Relaxed structures from a DFT study of Al(CH3CH(CH2)CH3)F adsorbed on Al-terminated Al3Ti(110)

They can include metastable forms and reference structures, such as a clean host or a free molecule. Learned potentials proposed many of the starting structures, and made any amorphous part.

A slab (Al67C4FH9Ti18), relaxed in rev-vdW-DF2 with the first 48 atoms held:
99
Lattice="10.842 0 0 -2.7105 12.9145 0 0 0 27.5" pbc="T T F"
Al 1.355 2.152 6
Al 4.066 2.152 6
Al 6.776 2.152 6
Al 9.487 2.152 6
Al -1.355 6.457 6
Al 1.355 6.457 6
Al 4.066 6.457 6
Al 6.776 6.457 6
Al -1.355 10.762 6
Al 1.355 10.762 6
Al 4.066 10.762 6
Al 6.776 10.762 6
Al 0 0 7.355
Ti 2.711 0 7.355
Al 5.421 0 7.355
Ti 8.132 0 7.355
Ti 0 4.305 7.355
Al 2.71 4.305 7.355
Ti 5.421 4.305 7.355
Al 8.132 4.305 7.355
Al 0 8.61 7.355
Ti 2.711 8.61 7.355
Al 5.421 8.61 7.355
Ti 8.131 8.61 7.355
Al 1.355 2.152 8.71
Al 4.066 2.152 8.71
Al 6.776 2.152 8.71
Al 9.487 2.152 8.71
Al -1.355 6.457 8.71
Al 1.355 6.457 8.71
Al 4.066 6.457 8.71
Al 6.776 6.457 8.71
Al -1.355 10.762 8.71
Al 1.355 10.762 8.71
Al 4.066 10.762 8.71
Al 6.776 10.762 8.71
Ti 0 0 10.066
Al 2.711 0 10.066
Ti 5.421 0 10.066
Al 8.132 0 10.066
Al 0 4.305 10.066
Ti 2.71 4.305 10.066
Al 5.421 4.305 10.066
Ti 8.132 4.305 10.066
Ti 0 8.61 10.066
Al 2.711 8.61 10.066
Ti 5.421 8.61 10.066
Al 8.131 8.61 10.066
Al 4.062 2.148 11.415
Al 1.354 2.16 11.386
Al 6.771 2.151 11.409
Al 9.483 2.156 11.407
Al -1.355 6.458 11.407
Al 1.356 6.459 11.411
Al 4.067 6.455 11.408
Al 6.778 6.454 11.409
Al -1.358 10.766 11.388
Al 1.35 10.763 11.427
Al 4.065 10.758 11.388
Al 6.776 10.759 11.402
Ti -0.006 4.311 12.786
Ti 5.417 4.295 12.793
Ti 2.723 8.616 12.787
Ti 8.136 8.61 12.778
Ti -0.02 12.912 12.798
Ti 5.415 12.912 12.778
Al 10.81 0.013 12.914
Al 2.713 12.873 12.918
Al 2.706 4.3 12.979
Al 8.125 4.306 12.97
Al 0.012 8.638 12.989
Al 5.434 8.591 12.954
Al 1.308 2.175 14.012
Al 4.117 10.743 14.026
Al -1.397 10.762 14.003
Al 4.074 2.14 14.057
Al 6.771 2.137 14.063
Al 9.467 2.148 14.062
Al -1.351 6.462 14.058
Al 1.361 6.466 14.064
Al 4.062 6.458 14.062
Al 6.778 6.457 14.065
Al 6.778 10.762 14.051
Al 1.437 10.709 14.166
Al 0.055 12.78 15.485
F 1.262 11.381 15.905
H 7.867 12.656 16.328
H -1.407 10.718 17.052
C 2.259 0.484 17.306
H 2.041 1.568 17.272
C 10.601 0.075 17.382
H 10.403 1.159 17.39
H 3.191 0.382 17.897
H 7.062 12.487 17.905
C -1.601 12.664 18.023
C -1.372 11.152 18.07
H -0.392 10.902 18.501
H -2.151 10.647 18.662
H 1.074 0.111 19.069

A slab (Al67C4FH9Ti18), relaxed in rev-vdW-DF2 with the first 48 atoms held:
99
Lattice="10.842 0 0 -2.7105 12.9145 0 0 0 27.5" pbc="T T F"
Al 1.355 2.152 6
Al 4.066 2.152 6
Al 6.776 2.152 6
Al 9.487 2.152 6
Al -1.355 6.457 6
Al 1.355 6.457 6
Al 4.066 6.457 6
Al 6.776 6.457 6
Al -1.355 10.762 6
Al 1.355 10.762 6
Al 4.066 10.762 6
Al 6.776 10.762 6
Al 0 0 7.355
Ti 2.711 0 7.355
Al 5.421 0 7.355
Ti 8.132 0 7.355
Ti 0 4.305 7.355
Al 2.71 4.305 7.355
Ti 5.421 4.305 7.355
Al 8.132 4.305 7.355
Al 0 8.61 7.355
Ti 2.711 8.61 7.355
Al 5.421 8.61 7.355
Ti 8.131 8.61 7.355
Al 1.355 2.152 8.71
Al 4.066 2.152 8.71
Al 6.776 2.152 8.71
Al 9.487 2.152 8.71
Al -1.355 6.457 8.71
Al 1.355 6.457 8.71
Al 4.066 6.457 8.71
Al 6.776 6.457 8.71
Al -1.355 10.762 8.71
Al 1.355 10.762 8.71
Al 4.066 10.762 8.71
Al 6.776 10.762 8.71
Ti 0 0 10.066
Al 2.711 0 10.066
Ti 5.421 0 10.066
Al 8.132 0 10.066
Al 0 4.305 10.066
Ti 2.71 4.305 10.066
Al 5.421 4.305 10.066
Ti 8.132 4.305 10.066
Ti 0 8.61 10.066
Al 2.711 8.61 10.066
Ti 5.421 8.61 10.066
Al 8.131 8.61 10.066
Al 1.355 2.152 11.407
Al 4.064 2.155 11.408
Al 6.774 2.155 11.408
Al 9.486 2.151 11.411
Al -1.354 6.45 11.385
Al 1.359 6.455 11.4
Al 4.072 6.459 11.409
Al 6.78 6.462 11.412
Al -1.353 10.757 11.396
Al 1.354 10.765 11.405
Al 4.065 10.765 11.386
Al 6.78 10.761 11.424
Ti 2.704 0 12.78
Ti 0.006 4.3 12.782
Ti 5.424 4.313 12.791
Ti 2.716 8.611 12.779
Ti 8.15 8.611 12.809
Ti 5.406 12.912 12.783
Al 0.03 8.595 12.916
Al 5.418 8.653 12.927
Al 5.405 0.018 12.953
Al 2.717 4.301 12.966
Al 8.137 4.308 12.976
Al 8.119 12.89 12.984
Al -1.312 6.434 14.016
Al 1.377 6.455 14.049
Al -1.317 10.761 14.016
Al 4.008 10.784 14.023
Al 9.48 2.145 14.065
Al 1.348 2.151 14.058
Al 4.063 2.154 14.065
Al 6.778 2.151 14.062
Al 4.07 6.471 14.062
Al 6.766 6.461 14.05
Al 1.348 10.76 14.057
Al 6.684 10.841 14.158
Al 8.003 8.77 15.487
F 6.84 10.19 15.91
H 0.144 8.515 16.347
H -1.233 6.422 16.578
H 0.979 7.284 17.327
C 0.099 7.946 17.292
C 8.421 8.085 17.296
C -1.205 7.159 17.419
H 7.504 7.554 17.62
H 8.527 8.941 17.99
H 0.19 8.67 18.119
C -1.224 6.338 18.711
H -0.357 5.661 18.77
H 8.703 5.729 18.781
H -1.196 7.005 19.588

A slab (Al67C4FH9Ti18), relaxed in rev-vdW-DF2 with the first 48 atoms held:
99
Lattice="10.842 0 0 -2.7105 12.9145 0 0 0 27.5" pbc="T T F"
Al 1.355 2.152 6
Al 4.066 2.152 6
Al 6.776 2.152 6
Al 9.487 2.152 6
Al -1.355 6.457 6
Al 1.355 6.457 6
Al 4.066 6.457 6
Al 6.776 6.457 6
Al -1.355 10.762 6
Al 1.355 10.762 6
Al 4.066 10.762 6
Al 6.776 10.762 6
Al 0 0 7.355
Ti 2.711 0 7.355
Al 5.421 0 7.355
Ti 8.132 0 7.355
Ti 0 4.305 7.355
Al 2.71 4.305 7.355
Ti 5.421 4.305 7.355
Al 8.132 4.305 7.355
Al 0 8.61 7.355
Ti 2.711 8.61 7.355
Al 5.421 8.61 7.355
Ti 8.131 8.61 7.355
Al 1.355 2.152 8.71
Al 4.066 2.152 8.71
Al 6.776 2.152 8.71
Al 9.487 2.152 8.71
Al -1.355 6.457 8.71
Al 1.355 6.457 8.71
Al 4.066 6.457 8.71
Al 6.776 6.457 8.71
Al -1.355 10.762 8.71
Al 1.355 10.762 8.71
Al 4.066 10.762 8.71
Al 6.776 10.762 8.71
Ti 0 0 10.066
Al 2.711 0 10.066
Ti 5.421 0 10.066
Al 8.132 0 10.066
Al 0 4.305 10.066
Ti 2.71 4.305 10.066
Al 5.421 4.305 10.066
Ti 8.132 4.305 10.066
Ti 0 8.61 10.066
Al 2.711 8.61 10.066
Ti 5.421 8.61 10.066
Al 8.131 8.61 10.066
Al 4.068 2.149 11.408
Al 1.357 2.151 11.408
Al 6.777 2.153 11.407
Al 9.488 2.155 11.411
Al 1.355 6.453 11.39
Al 4.065 6.454 11.403
Al 6.773 6.461 11.384
Al 9.482 6.457 11.429
Al -1.359 10.759 11.415
Al 1.35 10.761 11.409
Al 4.062 10.766 11.41
Al 6.775 10.771 11.383
Ti 8.126 0.007 12.785
Ti 0.011 4.312 12.79
Ti 5.426 4.306 12.777
Ti 2.705 8.608 12.78
Ti 8.112 8.607 12.792
Ti -0.004 12.906 12.793
Al 0.003 8.568 12.918
Al 5.391 8.624 12.919
Al 5.415 0.001 12.97
Al 2.722 4.29 12.955
Al 8.144 4.332 12.991
Al 8.127 12.912 12.978
Al 1.404 6.44 14.03
Al 6.735 6.454 13.993
Al 6.729 10.789 14.007
Al 1.352 2.155 14.062
Al 4.067 2.153 14.065
Al 6.78 2.157 14.058
Al 9.492 2.162 14.064
Al 4.067 6.46 14.053
Al 1.35 10.747 14.063
Al -1.348 10.75 14.056
Al 4.046 10.76 14.067
Al -1.276 6.411 14.174
Al 8.178 8.477 15.471
F -1.464 7.106 15.925
H 5.361 8.707 16.362
H 6.394 6.494 17.022
C 7.346 9.093 17.16
H 7.369 10.2 17.152
C 5.889 8.609 17.335
C 5.85 7.133 17.738
H 4.816 6.758 17.794
H 7.948 8.786 18.036
H 5.103 10.522 18.034
C 5.125 9.467 18.348
H 4.085 9.122 18.461
H 6.319 6.992 18.726
H 5.609 9.42 19.337

A slab (Al67C4FH9Ti18), relaxed in rev-vdW-DF2 with the first 48 atoms held:
99
Lattice="10.842 0 0 -2.7105 12.9145 0 0 0 27.5" pbc="T T F"
Al 1.355 2.152 6
Al 4.066 2.152 6
Al 6.776 2.152 6
Al 9.487 2.152 6
Al -1.355 6.457 6
Al 1.355 6.457 6
Al 4.066 6.457 6
Al 6.776 6.457 6
Al -1.355 10.762 6
Al 1.355 10.762 6
Al 4.066 10.762 6
Al 6.776 10.762 6
Al 0 0 7.355
Ti 2.711 0 7.355
Al 5.421 0 7.355
Ti 8.132 0 7.355
Ti 0 4.305 7.355
Al 2.71 4.305 7.355
Ti 5.421 4.305 7.355
Al 8.132 4.305 7.355
Al 0 8.61 7.355
Ti 2.711 8.61 7.355
Al 5.421 8.61 7.355
Ti 8.131 8.61 7.355
Al 1.355 2.152 8.71
Al 4.066 2.152 8.71
Al 6.776 2.152 8.71
Al 9.487 2.152 8.71
Al -1.355 6.457 8.71
Al 1.355 6.457 8.71
Al 4.066 6.457 8.71
Al 6.776 6.457 8.71
Al -1.355 10.762 8.71
Al 1.355 10.762 8.71
Al 4.066 10.762 8.71
Al 6.776 10.762 8.71
Ti 0 0 10.066
Al 2.711 0 10.066
Ti 5.421 0 10.066
Al 8.132 0 10.066
Al 0 4.305 10.066
Ti 2.71 4.305 10.066
Al 5.421 4.305 10.066
Ti 8.132 4.305 10.066
Ti 0 8.61 10.066
Al 2.711 8.61 10.066
Ti 5.421 8.61 10.066
Al 8.131 8.61 10.066
Al 4.062 2.148 11.415
Al 1.354 2.16 11.386
Al 6.771 2.151 11.409
Al 9.483 2.156 11.407
Al -1.355 6.458 11.407
Al 1.356 6.459 11.411
Al 4.067 6.456 11.408
Al 6.779 6.454 11.409
Al -1.358 10.766 11.389
Al 1.351 10.763 11.427
Al 4.065 10.758 11.388
Al 6.776 10.759 11.402
Ti -0.006 4.311 12.786
Ti 5.417 4.295 12.793
Ti 2.723 8.616 12.787
Ti 8.137 8.611 12.779
Ti -0.02 12.912 12.799
Ti 5.415 12.912 12.778
Al 10.81 0.014 12.913
Al 2.714 12.873 12.919
Al 2.706 4.3 12.979
Al 8.125 4.306 12.97
Al 0.012 8.638 12.99
Al 5.434 8.592 12.954
Al 1.309 2.175 14.012
Al 4.117 10.743 14.026
Al -1.397 10.764 14.004
Al 4.074 2.142 14.056
Al 6.772 2.137 14.063
Al 9.467 2.149 14.061
Al -1.351 6.462 14.058
Al 1.361 6.466 14.064
Al 4.063 6.458 14.062
Al 6.778 6.457 14.065
Al 6.779 10.763 14.052
Al 1.438 10.708 14.165
Al 0.062 12.781 15.486
F 1.262 11.377 15.906
H 7.873 12.706 16.33
H -1.431 10.746 17.053
C 2.279 0.494 17.307
H 2.08 1.581 17.275
C 10.614 0.128 17.383
H 10.436 1.215 17.388
H 3.209 0.374 17.897
H 7.066 12.557 17.908
C -1.594 12.694 18.024
C -1.391 11.179 18.071
H -0.416 10.911 18.505
H -2.18 10.687 18.66
H 1.087 0.142 19.07

A slab (Al67C4FH9Ti18), relaxed in rev-vdW-DF2 with the first 48 atoms held:
99
Lattice="10.842 0 0 -2.7105 12.9145 0 0 0 27.5" pbc="T T F"
Al 1.355 2.152 6
Al 4.066 2.152 6
Al 6.776 2.152 6
Al 9.487 2.152 6
Al -1.355 6.457 6
Al 1.355 6.457 6
Al 4.066 6.457 6
Al 6.776 6.457 6
Al -1.355 10.762 6
Al 1.355 10.762 6
Al 4.066 10.762 6
Al 6.776 10.762 6
Al 0 0 7.355
Ti 2.711 0 7.355
Al 5.421 0 7.355
Ti 8.132 0 7.355
Ti 0 4.305 7.355
Al 2.71 4.305 7.355
Ti 5.421 4.305 7.355
Al 8.132 4.305 7.355
Al 0 8.61 7.355
Ti 2.711 8.61 7.355
Al 5.421 8.61 7.355
Ti 8.131 8.61 7.355
Al 1.355 2.152 8.71
Al 4.066 2.152 8.71
Al 6.776 2.152 8.71
Al 9.487 2.152 8.71
Al -1.355 6.457 8.71
Al 1.355 6.457 8.71
Al 4.066 6.457 8.71
Al 6.776 6.457 8.71
Al -1.355 10.762 8.71
Al 1.355 10.762 8.71
Al 4.066 10.762 8.71
Al 6.776 10.762 8.71
Ti 0 0 10.066
Al 2.711 0 10.066
Ti 5.421 0 10.066
Al 8.132 0 10.066
Al 0 4.305 10.066
Ti 2.71 4.305 10.066
Al 5.421 4.305 10.066
Ti 8.132 4.305 10.066
Ti 0 8.61 10.066
Al 2.711 8.61 10.066
Ti 5.421 8.61 10.066
Al 8.131 8.61 10.066
Al 6.772 2.149 11.407
Al 9.485 2.145 11.382
Al 1.351 2.157 11.405
Al 4.06 2.154 11.407
Al 1.351 6.458 11.429
Al 4.065 6.461 11.389
Al 6.776 6.46 11.404
Al 9.485 6.453 11.387
Al -1.353 10.762 11.408
Al 1.355 10.76 11.41
Al 4.066 10.763 11.41
Al 6.779 10.765 11.407
Ti 2.705 0.006 12.791
Ti -0.018 4.303 12.802
Ti 5.415 4.308 12.78
Ti 2.723 8.604 12.787
Ti 8.139 8.61 12.781
Ti 5.414 12.912 12.779
Al 8.101 4.289 12.922
Al 2.715 4.353 12.921
Al 10.836 0.007 12.973
Al 0.012 8.585 12.988
Al 5.436 8.628 12.954
Al 2.702 12.91 12.967
Al 9.436 2.124 14.009
Al 1.365 2.165 14.04
Al 4.117 6.48 14.029
Al 9.449 6.46 14.002
Al 4.059 2.165 14.059
Al 6.752 2.15 14.061
Al 6.78 6.454 14.056
Al -1.352 10.764 14.06
Al 1.357 10.756 14.065
Al 4.065 10.76 14.064
Al 6.779 10.766 14.063
Al 1.44 6.521 14.171
Al 0.079 4.453 15.475
F 1.258 5.84 15.926
H 9.449 2.005 16.379
H 1.059 1.778 16.906
C -0.702 3.891 17.208
H 9.198 4.467 17.295
C 9.845 2.391 17.356
H 0.077 0.514 17.684
C 0.272 1.597 17.66
H -0.061 4.234 18.04
H 7.815 2.624 18.121
C 8.749 2.104 18.385
H 8.534 1.026 18.454
H 0.684 1.895 18.638
H 9.06 2.456 19.382
